Relaxed structures from a DFT study of interstitial H near the interface of amorphous HfO2 on amorphous In3GaZn2O8

They can include metastable forms and reference structures, such as a clean host or a free molecule. Learned potentials proposed many of the starting structures, and made any amorphous part.

A periodic cell (Ga20HHf80In60O320Zn40, net moment 1 μB), relaxed in HSE06:
521
Lattice="11 11 0 -11 11 0 0 0 26.6804" pbc="T T T"
O 4.341 5.785 0.326
In 1.718 9.245 0.265
O 4.342 16.784 0.326
In 1.718 20.245 0.265
O -5.956 11.033 0.532
O 5.046 11.031 0.531
O -7.523 8.291 0.718
O 3.478 8.291 0.718
Ga 0.832 4.078 0.754
Ga 0.833 15.078 0.754
O -0.491 5.397 0.918
O -0.491 16.396 0.919
In -1.36 1.827 0.956
In -1.358 12.825 0.956
O 0.408 7.788 1.118
Zn -5.934 12.89 1.109
Zn 5.067 12.889 1.109
O 0.408 18.788 1.117
O -3.968 5.313 1.429
Zn -4.097 7.4 1.422
Zn 6.903 7.399 1.421
O -3.967 16.312 1.428
O -3.571 9.675 1.469
O 7.428 9.675 1.47
O -2.143 7.36 1.567
O -2.143 18.36 1.567
In -1.39 9.402 1.792
In -1.391 20.402 1.792
O 0.603 2.591 1.914
O 0.697 10.218 1.897
In -9.097 11.945 1.93
In 1.904 11.945 1.929
O 0.603 13.591 1.914
O 0.696 21.218 1.896
O 1.94 5.069 1.966
In -6.151 9.524 1.959
In 4.85 9.524 1.959
O 1.941 16.069 1.966
In 3.659 6.532 2.104
In 3.659 17.531 2.104
Zn -3.786 11.418 2.299
Zn 7.214 11.417 2.302
In -2.103 5.276 2.353
Ga 0.732 6.463 2.401
O -7.44 13.156 2.436
O 3.56 13.156 2.437
Zn -5.062 15.137 2.442
Zn 5.938 15.137 2.442
In -2.102 16.276 2.353
Ga 0.732 17.463 2.401
O -1.767 11.416 2.484
O 9.233 11.416 2.483
O -4.553 13.291 2.514
O 6.447 13.29 2.513
O -1.826 3.215 2.771
O -5.623 7.632 2.757
O 5.378 7.632 2.757
O -1.825 14.215 2.774
O -7.892 10.413 2.923
O 3.108 10.412 2.922
Zn 3.023 3.824 3.27
O 2.116 7.366 3.264
Zn 3.023 14.824 3.272
O 2.115 18.366 3.263
O 4.604 5.043 3.441
O 4.604 16.043 3.441
O -5.237 10.712 3.549
O 5.762 10.711 3.55
O -0.51 5.983 3.656
In 1.521 9.257 3.692
O -0.509 16.983 3.656
In 1.52 20.257 3.691
Zn -6.797 11.848 3.849
O -0.754 9.105 3.883
Zn 4.202 11.847 3.851
O -0.755 20.105 3.884
In 0.001 3.352 4.003
Zn -3.233 13.444 3.972
Zn 7.767 13.445 3.972
In 0.002 14.352 4.005
O -3.109 5.633 4.24
O -3.107 16.633 4.241
O 0.648 1.283 4.313
O 0.648 12.285 4.316
In -1.071 11.122 4.526
In 9.927 11.122 4.525
In -5.246 6.587 4.661
In 5.754 6.587 4.66
In -1.78 7.395 4.667
In -1.78 18.395 4.668
O 1.846 3.995 4.755
O 1.846 14.996 4.757
O -3.738 8.104 4.867
O 7.263 8.104 4.869
O -3.004 11.681 4.946
O 7.995 11.683 4.944
In -4.386 9.942 5.323
In 6.613 9.942 5.325
O -7.547 12.315 5.508
O 3.453 12.313 5.51
O -1.203 3.68 5.638
O -1.2 14.681 5.642
O 3.815 6.908 5.672
O -9.176 9.297 5.74
O 1.823 9.296 5.741
O -3.937 14.098 5.684
O 7.06 14.1 5.683
O 3.813 17.908 5.671
Ga -2.916 4.659 5.852
Ga -2.913 15.658 5.853
In 2.591 5.261 6.218
In 2.59 16.261 6.221
O -4.692 5.52 6.349
O -6.28 9.708 6.319
O 4.719 9.707 6.321
In -9.489 12.106 6.256
In 1.512 12.108 6.26
O -4.69 16.517 6.346
O -1.117 7.91 6.55
Ga -7.67 8.469 6.511
Ga 3.329 8.468 6.512
O -0.37 11.016 6.533
O 10.629 11.015 6.531
O -1.116 18.909 6.551
Ga -6.759 11.403 6.914
Ga 4.241 11.402 6.917
Zn -5.499 14.594 6.871
Zn 5.5 14.598 6.873
Zn 0.297 9.155 6.978
In -3.389 12.425 6.955
In 7.609 12.427 6.953
Zn 0.297 20.157 6.976
O -3.583 10.362 7.206
O 7.421 10.362 7.205
O -5.448 12.571 7.399
O 5.551 12.573 7.397
O 3.828 4.258 7.488
O -2.197 5.296 7.453
O 1.01 5.497 7.481
O 3.826 15.261 7.493
O -2.197 16.298 7.456
O 1.009 16.5 7.486
In -0.435 3.959 7.662
In -0.434 14.958 7.666
O 0.837 2.234 7.919
Ga -1.866 7.03 7.938
O -8.28 11.273 7.911
O 2.719 11.273 7.913
O 0.838 13.236 7.924
Ga -1.862 18.03 7.941
O -1.931 2.302 8.065
O -1.932 13.3 8.07
Zn -4.647 6.051 8.169
O 2.797 8.099 8.242
Zn -4.645 17.046 8.165
O 2.805 19.101 8.242
In -0.709 11.565 8.571
In 10.288 11.567 8.569
O -3.475 7.547 8.736
O 7.526 7.547 8.737
O -4.672 15.077 8.806
O 6.326 15.079 8.806
O 0.464 9.75 8.866
O 0.466 20.753 8.863
Zn 1.458 6.707 8.976
Zn 1.466 17.708 8.979
In -3.979 9.651 9.089
In 7.022 9.656 9.09
O -0.607 7.004 9.283
O -0.604 18.009 9.291
Zn -5.584 12.314 9.415
Zn 5.418 12.32 9.414
Zn -8.879 12.918 9.357
Zn 2.12 12.923 9.369
In 4.296 4.454 9.535
In -8.393 9.773 9.525
In 2.599 9.774 9.521
In 4.298 15.458 9.54
O -5.994 10.382 9.576
O 5.016 10.389 9.567
In -2.985 3.356 9.742
O -1.975 10.031 9.735
O 9.025 10.03 9.739
O -3.717 12.248 9.727
O 7.287 12.252 9.718
In -2.988 14.35 9.746
O -0.972 4.224 9.786
O -5.741 6.412 9.828
O 5.257 6.407 9.82
O -0.975 15.224 9.79
O -7.023 13.446 9.883
O 3.98 13.45 9.892
O 2.649 5.637 10.24
O 2.653 16.639 10.248
Ga -0.511 8.785 10.259
Ga -0.503 19.789 10.252
O -0.588 1.186 10.52
O -0.584 12.185 10.521
O 1.294 8.005 10.711
O -8.691 11.434 10.738
O 2.313 11.436 10.744
O 1.321 19.013 10.703
Ga -1.211 5.892 10.774
Ga -1.21 16.891 10.778
In -4.007 7.041 10.986
In 6.991 7.042 10.966
In 3.763 7.159 11.124
In 3.765 18.168 11.129
O 1.64 2.949 11.181
O -3.001 5.257 11.16
O -4.367 9.059 11.158
O 6.627 9.056 11.163
O 1.639 13.952 11.185
O -3.002 16.259 11.163
O -1.849 7.65 11.323
In -2.486 11.572 11.251
In 8.505 11.581 11.25
O -1.852 18.65 11.326
O -7.44 9.133 11.54
O 3.551 9.126 11.493
Ga -5.848 10.118 11.54
Ga 5.139 10.117 11.531
In -0.399 3.018 11.576
In -0.398 14.017 11.578
O -2.494 2.699 11.762
Zn -10.249 11.379 11.845
O -2.494 13.698 11.766
Zn 0.754 11.375 11.851
In -7.446 12.908 11.919
In 3.572 12.908 11.929
O 4.035 4.055 12.105
In 2.022 4.769 12.101
O -0.209 9.678 12.087
O 4.034 15.055 12.119
In 2.024 15.768 12.106
O -0.189 20.674 12.07
O -0.136 5.217 12.163
O -5.585 11.874 12.22
O 5.433 11.863 12.225
O -0.136 16.224 12.167
O -5.607 6.742 12.543
O 5.401 6.734 12.539
In 1.302 8.302 12.779
In 1.324 19.311 12.778
Zn -2.966 4.196 12.903
Zn -2.961 15.2 12.904
O -2.946 10.693 13.027
O 8.082 10.68 13.027
In -1.891 8.787 13.079
In -1.868 19.794 13.065
O -0.174 1.512 13.157
O 2.595 6.585 13.158
O -0.182 12.511 13.156
O 2.585 17.582 13.168
Ga 4.962 5.083 13.271
Ga 4.962 16.093 13.277
O 5.122 9.837 13.637
O -8.384 12.003 13.562
O 2.602 12.015 13.558
O -5.801 9.852 13.67
O -4.614 15.094 13.803
O 6.385 15.103 13.805
O 1.232 3.927 13.945
O -0.317 7.473 13.854
O -0.314 18.492 13.855
Zn -5.136 8.044 13.978
Zn 5.811 8.045 13.96
O 1.22 14.932 13.954
O -3.278 7.739 14.099
O 7.723 7.725 14.106
Hf 6.364 11.338 14.234
Hf -4.644 11.413 14.211
Zn -7.63 10.366 14.333
Zn 3.332 10.374 14.331
O -1.814 4.586 14.416
Hf -0.041 5.565 14.368
O -1.819 15.613 14.421
Hf -0.032 16.579 14.371
O 2.212 8.758 14.647
O 2.231 19.766 14.646
Hf 1.195 2.032 14.684
Zn -1.217 11.727 14.694
Zn 9.79 11.747 14.703
Hf 1.182 13.032 14.686
H 7.301 9.148 14.892
O 4.307 5.294 15.005
O 4.311 16.302 15.012
O -5.791 12.925 15.099
O 5.232 12.908 15.098
Hf 3.114 6.991 15.341
Hf 3.131 17.998 15.346
O -10.512 10.954 15.395
O 0.487 10.954 15.393
O -2.929 11.456 15.39
O 8.074 11.516 15.399
Zn -2.719 6.719 15.574
Zn -2.709 17.69 15.598
O -0.547 2.455 15.665
O -6.11 7.979 15.674
O 4.874 7.96 15.675
O -0.567 13.443 15.659
O 1.473 5.901 15.816
Hf -5.184 14.898 15.777
Hf 5.824 14.888 15.773
O 1.48 16.918 15.817
O -0.999 5.951 16.25
O -5.139 10.767 16.185
O 5.837 10.781 16.213
O -8.535 13.38 16.232
O 2.456 13.379 16.23
O -7.882 10.72 16.289
O 3.107 10.722 16.288
O -0.987 16.949 16.255
Hf -1.744 3.872 16.443
O -4.054 5.454 16.389
O -3.517 13.813 16.39
O 7.48 13.83 16.423
Hf -1.743 14.864 16.442
O -4.06 16.45 16.398
Hf -9.63 9.743 16.68
Hf 1.365 9.741 16.68
Hf 4.339 12.214 16.846
Hf -6.658 12.212 16.85
O -3.36 7.943 17.068
O 7.659 7.91 17.086
Hf -5.189 8.937 17.202
Hf 5.831 8.927 17.176
O 2.466 7.825 17.252
Hf -3.215 11.925 17.318
Hf 7.786 11.937 17.331
O -6.337 14.396 17.348
O 4.655 14.392 17.34
O 2.48 18.832 17.26
O -0.211 8.294 17.384
O -0.204 19.297 17.387
O 0.14 4.123 17.604
Hf 0.643 6.421 17.64
O 0.144 15.118 17.598
Hf 0.651 17.424 17.645
O -1.532 10.696 17.674
O 9.47 10.697 17.678
Hf 2.021 3.323 17.911
Hf 2.025 14.323 17.912
O -1.746 2.094 18.249
O -2.358 4.673 18.224
O -1.75 13.093 18.242
O -2.36 15.667 18.22
Hf -1.961 8.818 18.348
O -5.054 12.276 18.326
O 5.945 12.276 18.337
Hf -3.918 6.027 18.35
O -5.691 7.4 18.435
O 5.319 7.398 18.426
Hf -3.915 17.027 18.366
Hf -1.955 19.819 18.357
O -6.504 9.904 18.529
O 4.505 9.889 18.516
O -3.78 10.031 18.523
O 7.224 10.023 18.513
O -9.71 10.683 18.476
O 1.286 10.682 18.477
O 2.185 5.192 18.709
O -7.635 12.894 18.681
O 3.364 12.893 18.683
O 2.186 16.193 18.711
O 0.903 2.146 19.129
O 0.901 13.147 19.128
Hf -0.509 0.58 19.232
Hf -0.512 11.579 19.23
O -5.021 15.814 19.341
O 5.976 15.815 19.324
Hf -0.942 3.694 19.439
Hf -7.37 8.158 19.404
Hf 3.638 8.156 19.396
Hf 5.244 14.001 19.449
Hf -0.94 14.691 19.436
O -0.305 5.896 19.509
O -2.651 7.2 19.503
Hf -5.757 13.999 19.452
O -0.305 16.892 19.508
O -2.648 18.198 19.515
O 1.522 7.738 19.758
O 1.517 18.737 19.759
O -0.978 9.501 20.001
Hf -5.102 10.704 20.033
Hf 5.892 10.695 20.02
O -0.975 20.501 20.005
Hf -8.499 11.688 20.094
Hf 2.498 11.69 20.094
O -4.172 13.447 20.518
O 6.829 13.459 20.519
Hf 1.54 5.798 20.634
Hf 1.538 16.795 20.637
O -1.162 1.957 20.707
O -2.277 4.514 20.737
O 3.638 6.563 20.654
O 2.723 9.731 20.747
O -6.481 12.044 20.729
O 4.52 12.038 20.728
O -1.164 12.957 20.704
O -2.278 15.511 20.734
O 3.634 17.568 20.661
O -8.278 9.729 20.751
O -5.929 9.036 20.91
O 5.067 9.027 20.903
O 0.495 4.008 21.035
O -10.357 11.201 21.005
O 0.639 11.202 21.005
O 0.493 15.007 21.036
Hf -1.691 6.356 21.139
Hf -1.689 17.351 21.146
Hf 0.714 9.089 21.191
O -6.697 14.693 21.157
O 4.303 14.695 21.155
Hf 0.714 20.089 21.197
O -3.678 10.641 21.387
O 7.319 10.631 21.375
O -8.693 12.935 21.721
O 2.306 12.936 21.722
O 0.115 6.995 21.883
O 0.117 17.993 21.885
Hf -3.509 14.497 22
Hf 7.492 14.502 22.003
Hf 0.325 2.162 22.079
O -2.949 7.617 22.105
Hf 0.323 13.16 22.079
O -2.944 18.616 22.109
Hf 4.398 5.499 22.231
Hf 4.397 16.498 22.234
O -4.586 5.22 22.392
O -4.584 16.218 22.394
O 2.265 5.649 22.535
O 2.263 16.645 22.538
Hf 3.906 9.15 22.6
Hf -7.093 9.15 22.603
Hf -2.782 9.531 22.667
Hf 8.216 9.532 22.665
Hf -6.841 13.157 22.658
Hf 4.16 13.155 22.656
O 1.969 8.574 22.825
O -0.767 9.412 22.8
O 1.97 19.572 22.828
O -0.768 20.412 22.8
O -2.138 5.369 23.081
O -6.787 11.045 23.125
O 4.214 11.044 23.124
O -2.136 16.366 23.081
O -2.101 2.626 23.282
O -6.201 7.382 23.276
O 4.799 7.382 23.273
O -4.802 13.368 23.263
O 6.199 13.368 23.263
O -2.102 13.624 23.28
O 4.041 4.057 23.64
O 4.042 15.055 23.641
O 0.603 0.689 23.722
O 0.603 11.689 23.722
O 0.428 3.26 23.819
Hf -3.727 6.593 23.803
Hf 1.355 6.877 23.821
O 0.427 14.258 23.819
Hf -3.727 17.593 23.804
Hf 1.355 17.875 23.824
O 8.623 10.92 24.247
O -3.71 8.653 24.267
O 7.287 8.654 24.266
O -2.376 10.919 24.25
Hf -1.279 4.223 24.553
O -7.786 12.834 24.565
O 3.214 12.832 24.564
Hf -1.278 15.221 24.554
Hf -0.479 10.258 24.689
Hf -3.457 12.709 24.675
Hf 7.543 12.71 24.675
Hf -0.481 21.259 24.689
O 3.754 9.213 24.849
O -0.059 5.921 24.909
O -7.245 9.214 24.851
O -4.857 11.202 24.945
O 6.143 11.203 24.944
O -0.059 16.92 24.91
O -5.235 5.814 25.004
O 5.764 5.815 25.004
O 2.816 6.318 25.044
O 2.816 17.317 25.046
O 0.596 8.517 25.241
O 0.595 19.517 25.242
Hf 1.173 1.912 25.26
Hf -6.866 11.129 25.269
Hf 4.134 11.127 25.267
Hf 1.174 12.912 25.259
O -2.959 3.515 25.485
O -2.576 6.254 25.484
O -2.96 14.515 25.485
O -2.576 17.255 25.484
Hf 3.852 4.349 25.606
Hf -6.502 7.403 25.59
Hf 4.497 7.403 25.589
Hf 3.853 15.348 25.607
Hf -3.694 9.902 26.076
Hf 7.304 9.902 26.076
O -0.147 0.582 26.193
O -0.403 3.13 26.21
O -1.692 9.159 26.218
O -0.145 11.582 26.193
O -0.403 14.13 26.21
O -1.694 20.16 26.217
O 2.165 3.522 26.28
Zn -4.236 4.695 26.307
O 2.165 14.521 26.28
Zn -4.237 15.694 26.306
Hf -0.967 7.119 26.363
O -5.732 14.2 26.41
O 5.268 14.199 26.41
Hf -0.967 18.119 26.363
O -8.619 11.3 26.507
O 2.382 11.3 26.507
O -4.95 8.314 26.556
O 6.049 8.314 26.556
O -3.04 11.971 26.629
O 7.96 11.97 26.628
